Relaxed structures: P4/mmm TiAlN2(001) [rock salt (100)] on Pnma Co2Si(001)

8 cells of TiAlN2(001) on 4 of Co2Si(001), with [010] along [1-10]; the film is strained by +3.4% and −0.6% in the plane and −0.7% along its normal. The learned potential PET-MAD placed the film on the substrate, for up to three pairs of terminations. DFT then relaxed up to 6 Å on each side of the interface, with the rest of the substrate held and the rest of the film rigid, and the same atoms of each slab alone.

The interface (24 Al, 64 Co, 48 N, 32 Si and 24 Ti atoms), relaxed in r2SCAN+rVV10:
192
Lattice="3.6593 4.7977 0 -10.9778 4.7977 0 0 0 38.4" pbc="T T F"
Co -2.745 1.403 6.556
Co 0.914 1.402 6.556
Co -6.404 6.2 6.556
Co -2.745 6.2 6.556
Si -6.407 3.732 6.709
Si -2.747 3.732 6.709
Si 0.912 3.732 6.709
Si -6.407 8.529 6.709
Co -8.235 4.981 7.472
Co -4.576 4.981 7.472
Co -0.917 4.981 7.472
Co 2.743 4.981 7.472
Co -4.577 2.614 7.827
Co -0.918 2.614 7.827
Co -8.236 7.412 7.827
Co -4.577 7.412 7.827
Si -2.746 1.503 8.741
Si 0.913 1.503 8.741
Si -6.405 6.301 8.741
Si -2.746 6.301 8.741
Co -6.405 3.973 9.003
Co -2.745 3.973 9.003
Co 0.914 3.973 9.003
Co -6.405 8.771 9.003
Co -0.917 0.811 9.843
Co -8.235 5.609 9.843
Co -4.576 5.609 9.843
Co -0.917 5.609 9.843
Si -4.574 3.324 10.125
Si -0.915 3.324 10.125
Si -8.233 8.122 10.125
Si -4.574 8.122 10.125
Co -2.744 2.221 10.942
Co 0.915 2.221 10.942
Co -6.404 7.018 10.942
Co -2.744 7.018 10.942
Co -10.063 4.617 11.374
Co -6.404 4.617 11.374
Co -2.745 4.617 11.374
Co 0.914 4.617 11.374
Si -0.915 0.953 12.141
Si -8.233 5.751 12.141
Si -4.574 5.751 12.141
Si -0.915 5.751 12.141
Co -4.574 3.225 12.426
Co -0.915 3.225 12.426
Co -8.233 8.023 12.426
Co -4.574 8.023 12.426
Co -2.744 1.573 13.332
Co 0.915 1.573 13.332
Co -6.404 6.37 13.332
Co -2.745 6.37 13.332
Si -6.404 3.844 13.618
Si -2.744 3.844 13.618
Si 0.915 3.844 13.618
Si -6.404 8.642 13.618
Co -8.234 4.993 14.388
Co -4.572 4.998 14.389
Co -0.919 4.997 14.401
Co 2.747 4.987 14.4
Co -4.576 7.409 14.837
Co -4.561 2.61 14.864
Co -0.926 2.606 14.865
Co -8.254 7.398 14.852
Si -2.745 1.377 15.561
Si 0.897 1.453 15.64
Si -6.431 6.286 15.62
Si -2.741 6.293 15.64
Co 0.923 3.932 15.946
Co -6.407 3.975 15.916
Co -2.741 4.026 15.91
Co -6.415 8.742 15.928
Co -8.239 5.591 16.742
Co -4.625 5.684 16.727
Co -0.919 0.806 16.772
Co -0.916 5.622 16.78
Si -0.885 3.353 17.192
Si -4.559 3.46 17.186
Si -8.268 8.138 17.241
Si -4.561 8.141 17.2
Co -2.771 2.267 17.694
Co -2.718 6.992 17.932
Co 0.877 2.138 17.98
Co -6.419 6.962 18
Co -10.044 4.509 18.313
Co -6.308 4.575 18.333
Co 0.812 4.635 18.386
Co -2.336 4.602 18.561
Si -8.186 5.722 18.909
Si -4.454 5.867 18.892
Si -0.85 0.731 18.979
Si -0.809 6.191 18.994
Co -8.505 7.893 19.626
Co -4.573 8.115 19.611
Co -4.287 3.642 19.651
Co -2.171 2.245 19.84
Ti -6.298 3.759 21.249
Ti -2.165 4.401 21.219
Ti 0.104 2.595 21.256
Ti -6.714 7.974 21.265
Ti 1.925 4.975 21.391
Ti -8.588 5.582 21.395
Ti -4.457 6.147 21.427
Ti -4.032 1.933 21.506
N 2.17 2.885 21.549
N 0.365 0.506 21.631
N -4.235 4.044 21.595
N -0.127 4.636 21.649
N -6.511 5.864 21.629
N -4.681 8.262 21.56
N -1.935 2.293 21.69
N -2.425 6.45 21.671
Al 0.344 0.486 23.541
Al 2.185 2.889 23.512
Al -4.239 4.055 23.541
Al -6.523 5.863 23.539
Al -4.687 8.27 23.521
N -4.012 1.967 23.628
Al -1.933 2.295 23.575
N 0.134 2.573 23.593
N -6.304 3.765 23.594
N -2.196 4.358 23.626
Al -0.139 4.623 23.563
N 1.946 4.957 23.596
N -8.567 5.579 23.586
N -4.473 6.16 23.603
Al -2.423 6.45 23.574
N -6.74 7.978 23.577
Ti -4.009 1.969 25.647
Ti 0.123 2.57 25.645
Ti -6.297 3.772 25.637
Ti -2.183 4.37 25.647
Ti 1.943 4.96 25.638
Ti -8.578 5.572 25.642
Ti -4.472 6.167 25.648
Ti -6.749 7.971 25.633
N 0.342 0.472 25.67
N -1.943 2.267 25.674
N 2.175 2.87 25.674
N -4.241 4.068 25.679
N -0.119 4.665 25.674
N -6.524 5.87 25.673
N -2.412 6.468 25.679
N -4.694 8.269 25.669
Al 0.339 0.47 27.723
N -4.007 1.969 27.723
Al -1.948 2.269 27.723
N 0.11 2.569 27.723
Al 2.168 2.869 27.723
N -6.294 3.768 27.723
Al -4.235 4.068 27.723
N -2.177 4.368 27.723
Al -0.119 4.668 27.723
N 1.94 4.968 27.723
N -8.581 5.567 27.723
Al -6.522 5.867 27.723
N -4.464 6.167 27.723
Al -2.406 6.467 27.723
N -6.751 7.966 27.723
Al -4.693 8.266 27.723
N 0.338 0.469 29.779
Ti -4.006 1.968 29.788
N -1.949 2.269 29.779
Ti 0.11 2.568 29.788
N 2.168 2.868 29.779
Ti -6.293 3.768 29.788
N -4.236 4.068 29.779
Ti -2.177 4.367 29.788
N -0.119 4.668 29.779
Ti 1.94 4.967 29.788
Ti -8.58 5.567 29.788
N -6.523 5.867 29.779
Ti -4.464 6.166 29.788
N -2.406 6.467 29.779
Ti -6.751 7.965 29.788
N -4.693 8.266 29.779
Al 0.341 0.473 31.835
Al -1.946 2.272 31.835
Al 2.17 2.872 31.835
Al -4.233 4.071 31.835
Al -0.117 4.671 31.835
Al -6.52 5.87 31.835
Al -2.404 6.47 31.835
Al -4.691 8.269 31.835
N -4.011 1.969 31.923
N 0.105 2.569 31.923
N -6.298 3.768 31.923
N -2.182 4.368 31.923
N 1.935 4.968 31.923
N -8.585 5.567 31.923
N -4.469 6.167 31.923
N -6.756 7.966 31.923

The strained slab of P4/mmm TiAlN2(001) [rock salt (100)] alone (24 Al, 48 N and 24 Ti atoms), relaxed in r2SCAN+rVV10:
96
Lattice="3.6593 4.7977 0 -10.9778 4.7977 0 0 0 24" pbc="T T F"
N 0.325 0.486 6.792
Ti -4.021 1.985 6.829
N -1.962 2.285 6.792
Ti 0.097 2.585 6.829
N 2.155 2.885 6.792
Ti -6.307 3.785 6.829
N -4.249 4.084 6.792
Ti -2.191 4.383 6.829
N -0.132 4.684 6.792
Ti 1.926 4.984 6.829
Ti -8.595 5.583 6.829
N -6.536 5.883 6.792
Ti -4.478 6.183 6.829
N -2.419 6.483 6.792
Ti -6.765 7.982 6.829
N -4.706 8.282 6.792
Al 0.325 0.486 8.842
N -4.021 1.985 8.832
Al -1.962 2.285 8.842
N 0.096 2.585 8.832
Al 2.155 2.885 8.842
N -6.308 3.784 8.832
Al -4.249 4.085 8.842
N -2.191 4.383 8.832
Al -0.132 4.684 8.842
N 1.926 4.984 8.832
N -8.595 5.583 8.832
Al -6.536 5.883 8.842
N -4.478 6.184 8.832
Al -2.419 6.483 8.842
N -6.765 7.982 8.832
Al -4.706 8.282 8.842
N 0.325 0.486 10.904
Ti -4.02 1.985 10.911
N -1.962 2.285 10.904
Ti 0.096 2.585 10.911
N 2.155 2.885 10.904
Ti -6.307 3.784 10.911
N -4.249 4.084 10.904
Ti -2.191 4.384 10.911
N -0.132 4.684 10.904
Ti 1.926 4.984 10.911
Ti -8.594 5.583 10.911
N -6.536 5.883 10.904
Ti -4.478 6.183 10.911
N -2.419 6.483 10.904
Ti -6.765 7.982 10.911
N -4.707 8.282 10.904
Al 0.325 0.486 12.978
N -4.02 1.985 12.978
Al -1.962 2.285 12.978
N 0.097 2.585 12.978
Al 2.155 2.885 12.978
N -6.307 3.784 12.978
Al -4.249 4.084 12.978
N -2.191 4.384 12.978
Al -0.132 4.684 12.978
N 1.926 4.984 12.978
N -8.594 5.583 12.978
Al -6.536 5.883 12.978
N -4.478 6.183 12.978
Al -2.419 6.483 12.978
N -6.765 7.982 12.978
Al -4.706 8.282 12.978
N 0.325 0.486 15.034
Ti -4.02 1.984 15.043
N -1.963 2.285 15.034
Ti 0.097 2.584 15.043
N 2.154 2.884 15.034
Ti -6.307 3.784 15.043
N -4.25 4.084 15.034
Ti -2.19 4.383 15.043
N -0.133 4.684 15.034
Ti 1.926 4.983 15.043
Ti -8.594 5.583 15.043
N -6.537 5.883 15.034
Ti -4.477 6.183 15.043
N -2.42 6.483 15.034
Ti -6.764 7.982 15.043
N -4.707 8.282 15.034
Al 0.327 0.489 17.09
Al -1.96 2.288 17.09
Al 2.157 2.888 17.09
Al -4.247 4.087 17.09
Al -0.13 4.687 17.09
Al -6.534 5.886 17.09
Al -2.417 6.486 17.09
Al -4.704 8.285 17.09
N -4.025 1.985 17.178
N 0.092 2.585 17.178
N -6.312 3.784 17.178
N -2.195 4.384 17.178
N 1.921 4.984 17.178
N -8.599 5.583 17.178
N -4.482 6.183 17.178
N -6.769 7.982 17.178

The interface (24 Al, 64 Co, 48 N, 32 Si and 24 Ti atoms), relaxed in r2SCAN+rVV10:
192
Lattice="3.6593 4.7977 0 -10.9778 4.7977 0 0 0 38.4" pbc="T T F"
Co -2.745 1.403 6.516
Co 0.914 1.402 6.516
Co -6.404 6.2 6.516
Co -2.745 6.2 6.516
Si -6.407 3.732 6.668
Si -2.747 3.732 6.668
Si 0.912 3.732 6.668
Si -6.407 8.529 6.668
Co -8.235 4.981 7.432
Co -4.576 4.981 7.432
Co -0.917 4.981 7.432
Co 2.743 4.981 7.432
Co -4.577 2.614 7.786
Co -0.918 2.614 7.786
Co -8.236 7.412 7.786
Co -4.577 7.412 7.786
Si -2.746 1.503 8.7
Si 0.913 1.503 8.7
Si -6.405 6.301 8.7
Si -2.746 6.301 8.7
Co -6.405 3.973 8.962
Co -2.745 3.973 8.962
Co 0.914 3.973 8.962
Co -6.405 8.771 8.962
Co -0.917 0.811 9.803
Co -8.235 5.609 9.803
Co -4.576 5.609 9.803
Co -0.917 5.609 9.803
Si -4.574 3.324 10.085
Si -0.915 3.324 10.085
Si -8.233 8.122 10.085
Si -4.574 8.122 10.085
Co -2.744 2.221 10.902
Co 0.915 2.221 10.902
Co -6.404 7.018 10.902
Co -2.744 7.018 10.902
Co -10.063 4.617 11.334
Co -6.404 4.617 11.334
Co -2.745 4.617 11.334
Co 0.914 4.617 11.334
Si -0.915 0.953 12.1
Si -8.233 5.751 12.1
Si -4.574 5.751 12.1
Si -0.915 5.751 12.1
Co -4.574 3.225 12.386
Co -0.915 3.225 12.386
Co -8.233 8.023 12.386
Co -4.574 8.023 12.386
Co -2.744 1.573 13.291
Co 0.915 1.573 13.291
Co -6.404 6.37 13.291
Co -2.745 6.37 13.291
Si -6.404 3.844 13.577
Si -2.744 3.844 13.577
Si 0.915 3.844 13.577
Si -6.404 8.642 13.577
Co -4.574 4.998 14.35
Co -0.912 4.988 14.344
Co -8.234 5.004 14.364
Co 2.745 4.995 14.357
Co -4.577 2.601 14.794
Co -0.914 2.601 14.808
Co -8.232 7.41 14.813
Co -4.575 7.408 14.802
Si -2.745 1.456 15.595
Si 0.918 1.475 15.605
Si -6.405 6.279 15.598
Si -2.75 6.257 15.581
Co -6.399 3.989 15.871
Co -2.747 3.959 15.866
Co 0.919 3.951 15.892
Co -6.411 8.778 15.882
Co -0.911 0.82 16.727
Co -4.582 5.632 16.715
Co -0.927 5.59 16.686
Co -8.229 5.669 16.75
Si -4.574 3.344 17.074
Si -0.939 3.33 17.137
Si -4.553 8.177 17.083
Si -8.23 8.17 17.205
Co -2.777 2.134 17.897
Co 0.907 2.19 17.949
Co -6.377 7.031 17.924
Co -2.738 6.979 17.858
Co -10.002 4.629 18.276
Co -2.804 4.561 18.282
Co 0.886 4.552 18.28
Co -6.355 4.651 18.302
Si -0.925 0.958 18.934
Si -0.949 5.703 18.867
Si -4.538 5.887 18.919
Si -8.181 5.923 18.968
Co -4.638 3.164 19.35
Co -0.997 3.176 19.439
Co -4.456 8.153 19.359
Co -8.198 8.192 19.605
Al -9.86 4.44 20.651
Al -2.889 4.066 20.79
Al -6.206 4.455 20.825
Al 0.546 3.435 21.245
Al -1.084 6.383 21.195
Al -4.391 6.814 21.353
Al -1.377 0.999 21.525
N -1.411 2.977 21.543
N -4.669 3.465 21.506
N -7.984 3.913 21.515
N 0.849 1.235 21.641
N 2.539 3.62 21.615
Al -8.078 6.52 21.557
N 0.412 5.349 21.701
N -2.856 5.775 21.717
N -6.149 6.175 21.695
Ti -3.792 4.689 23.442
Ti -1.526 3.017 23.517
Ti -7.956 4.076 23.537
Ti 0.774 1.149 23.57
Ti 2.611 3.608 23.569
Ti 0.237 5.384 23.618
Ti -6.087 6.462 23.625
Ti -2.017 7.145 23.623
N -1.282 0.882 23.714
N -8.155 6.236 23.686
N 0.535 3.26 23.815
N -4.091 6.825 23.821
N -6.327 8.636 23.828
N -3.568 2.649 23.876
N -5.889 4.4 23.883
N -1.74 5.009 23.916
Al -1.295 0.873 25.739
Al -8.162 6.23 25.735
N 0.773 1.15 25.804
Al -3.566 2.656 25.776
N -1.506 2.917 25.833
Al 0.537 3.25 25.753
N 2.596 3.542 25.795
N -7.95 4.144 25.808
Al -5.878 4.418 25.781
N -3.82 4.74 25.812
Al -1.772 5.023 25.8
N 0.343 5.343 25.836
N -6.134 6.523 25.823
Al -4.056 6.807 25.763
N -2.004 7.117 25.802
Al -6.328 8.639 25.762
N -1.298 0.836 27.868
Ti 0.76 1.136 27.868
N -3.585 2.636 27.868
Ti -1.527 2.935 27.868
N 0.532 3.235 27.868
Ti 2.59 3.535 27.868
Ti -7.93 4.135 27.868
N -5.872 4.435 27.868
Ti -3.814 4.734 27.868
N -1.755 5.034 27.868
Ti 0.303 5.334 27.868
N -8.159 6.234 27.868
Ti -6.101 6.534 27.868
N -4.042 6.833 27.868
Ti -1.984 7.133 27.868
N -6.329 8.633 27.868
Al -1.297 0.837 29.929
N 0.759 1.136 29.929
Al -3.584 2.636 29.929
N -1.528 2.935 29.929
Al 0.532 3.236 29.929
N 2.589 3.534 29.929
N -7.932 4.134 29.929
Al -5.872 4.435 29.929
N -3.815 4.734 29.929
Al -1.755 5.035 29.929
N 0.302 5.334 29.929
Al -8.159 6.234 29.929
N -6.102 6.533 29.929
Al -4.042 6.834 29.929
N -1.985 7.133 29.929
Al -6.329 8.633 29.929
Ti 0.757 1.134 31.919
Ti -1.53 2.934 31.919
Ti 2.587 3.533 31.919
Ti -7.934 4.133 31.919
Ti -3.817 4.733 31.919
Ti 0.299 5.332 31.919
Ti -6.104 6.532 31.919
Ti -1.988 7.132 31.919
N -1.302 0.836 31.957
N -3.589 2.635 31.957
N 0.528 3.235 31.957
N -5.876 4.434 31.957
N -1.759 5.034 31.957
N -8.163 6.234 31.957
N -4.046 6.833 31.957
N -6.333 8.632 31.957

The strained slab of P4/mmm TiAlN2(001) [rock salt (100)] alone (24 Al, 48 N and 24 Ti atoms), relaxed in r2SCAN+rVV10:
96
Lattice="3.6593 4.7977 0 -10.9778 4.7977 0 0 0 24" pbc="T T F"
N -1.692 2.467 6.722
N -5.232 2.631 6.717
N -8.096 3.667 6.722
N 0.138 4.866 6.722
N -3.403 5.03 6.717
N -6.266 6.065 6.722
N -9.806 6.23 6.717
N -7.977 8.628 6.717
Al 0.1 2.989 6.825
Al -3.437 3.16 6.811
Al -6.303 4.189 6.825
Al -9.841 4.359 6.811
Al 1.93 5.388 6.825
Al -1.607 5.558 6.811
Al -4.474 6.588 6.825
Al -8.011 6.758 6.811
N -1.314 0.824 9.005
Ti 0.799 1.194 8.992
N -3.575 2.661 9.023
Ti -1.566 2.885 8.993
N 0.515 3.223 9.005
Ti 2.629 3.593 8.992
Ti -7.97 4.085 8.993
N -5.889 4.422 9.005
Ti -3.775 4.793 8.992
N -1.745 5.06 9.023
Ti 0.264 5.284 8.993
N -8.149 6.26 9.023
Ti -6.14 6.484 8.993
N -4.059 6.821 9.005
Ti -1.945 7.191 8.992
N -6.319 8.658 9.023
Al -1.307 0.832 11.056
N 0.764 1.154 11.066
Al -3.579 2.653 11.056
N -1.533 2.931 11.067
Al 0.523 3.231 11.056
N 2.593 3.552 11.066
N -7.937 4.13 11.067
Al -5.881 4.431 11.056
N -3.81 4.752 11.066
Al -1.75 5.051 11.056
N 0.296 5.33 11.067
Al -8.153 6.251 11.056
N -6.107 6.529 11.067
Al -4.052 6.829 11.056
N -1.981 7.151 11.066
Al -6.324 8.65 11.056
N -1.298 0.842 13.135
Ti 0.76 1.142 13.135
N -3.585 2.641 13.135
Ti -1.527 2.941 13.135
N 0.532 3.24 13.135
Ti 2.59 3.54 13.135
Ti -7.93 4.14 13.135
N -5.872 4.44 13.135
Ti -3.814 4.74 13.135
N -1.755 5.04 13.135
Ti 0.303 5.34 13.135
N -8.159 6.239 13.135
Ti -6.101 6.539 13.135
N -4.042 6.839 13.135
Ti -1.984 7.139 13.135
N -6.329 8.638 13.135
Al -1.298 0.842 15.197
N 0.759 1.141 15.196
Al -3.585 2.642 15.197
N -1.528 2.94 15.196
Al 0.532 3.241 15.197
N 2.589 3.54 15.196
N -7.932 4.14 15.196
Al -5.872 4.441 15.197
N -3.815 4.739 15.196
Al -1.755 5.04 15.197
N 0.302 5.339 15.196
Al -8.159 6.24 15.197
N -6.102 6.538 15.196
Al -4.042 6.84 15.197
N -1.985 7.138 15.196
Al -6.329 8.639 15.197
N -1.302 0.841 17.225
Ti 0.757 1.14 17.186
N -3.589 2.64 17.225
Ti -1.53 2.939 17.186
N 0.528 3.24 17.225
Ti 2.586 3.539 17.186
Ti -7.934 4.138 17.186
N -5.876 4.44 17.225
Ti -3.817 4.738 17.186
N -1.759 5.039 17.225
Ti 0.299 5.338 17.186
N -8.163 6.239 17.225
Ti -6.104 6.537 17.186
N -4.046 6.838 17.225
Ti -1.988 7.137 17.186
N -6.333 8.638 17.225
